Relaxed crystal structures

Na2ZnGaH2 (R3m), relaxed in r2SCAN:
{"group": "R3m", "cell": {"a": 4.319, "c": 18.737}, "sites": [["Na", "3a", 0, 0, 0.1005], ["Na", "3a", 0, 0, 0.8998], ["Ga", "3a", 0, 0, 0.6807], ["Zn", "3a", 0, 0, 0.3167], ["H", "3a", 0, 0, 0.7728], ["H", "3a", 0, 0, 0.2235]]}

Na2ZnGaH2 (P4mm), relaxed in r2SCAN:
{"group": "P4mm", "cell": {"a": 3.416, "c": 9.175}, "sites": [["Ga", "1a", 0, 0, 0.0703], ["H", "1a", 0, 0, 0.252], ["Na", "1b", 0.5, 0.5, 0.3223], ["Na", "1a", 0, 0, 0.7257], ["H", "1b", 0.5, 0.5, 0.7909], ["Zn", "1b", 0.5, 0.5, 0.9716]]}

NaSrZn2H2 (R3m), relaxed in r2SCAN:
{"group": "R3m", "cell": {"a": 4.464, "c": 19.299}, "sites": [["Sr", "3a", 0, 0, 0.1026], ["Na", "3a", 0, 0, 0.9118], ["Zn", "3a", 0, 0, 0.6755], ["Zn", "3a", 0, 0, 0.3228], ["H", "3a", 0, 0, 0.7846], ["H", "3a", 0, 0, 0.2321]]}

Na2ZnAlH2 (R3m), relaxed in r2SCAN:
{"group": "R3m", "cell": {"a": 4.376, "c": 18.764}, "sites": [["Na", "3a", 0, 0, 0.1005], ["Na", "3a", 0, 0, 0.8978], ["Al", "3a", 0, 0, 0.6789], ["Zn", "3a", 0, 0, 0.3137], ["H", "3a", 0, 0, 0.7712], ["H", "3a", 0, 0, 0.2213]]}

K2ZnGaH2 (R3m), relaxed in r2SCAN:
{"group": "R3m", "cell": {"a": 4.599, "c": 21.393}, "sites": [["K", "3a", 0, 0, 0.1094], ["K", "3a", 0, 0, 0.9081], ["Ga", "3a", 0, 0, 0.6862], ["Zn", "3a", 0, 0, 0.3276], ["H", "3a", 0, 0, 0.7676], ["H", "3a", 0, 0, 0.2443]]}

Li2Zn3H (P-3m1), relaxed in r2SCAN:
{"group": "P-3m1", "cell": {"a": 2.726, "c": 11.314}, "sites": [["H", "1a", 0, 0, 0], ["Li", "2d", "1/3", "2/3", 0.102], ["Zn", "2d", "1/3", "2/3", 0.6972], ["Zn", "1b", 0, 0, 0.5]]}

Li2CaZn (Fm-3m), relaxed in PBEsol:
{"group": "Fm-3m", "cell": {"a": 6.883}, "sites": [["Ca", "4a", 0, 0, 0], ["Li", "8c", 0.25, 0.25, 0.25], ["Zn", "4b", 0.5, 0.5, 0.5]]}
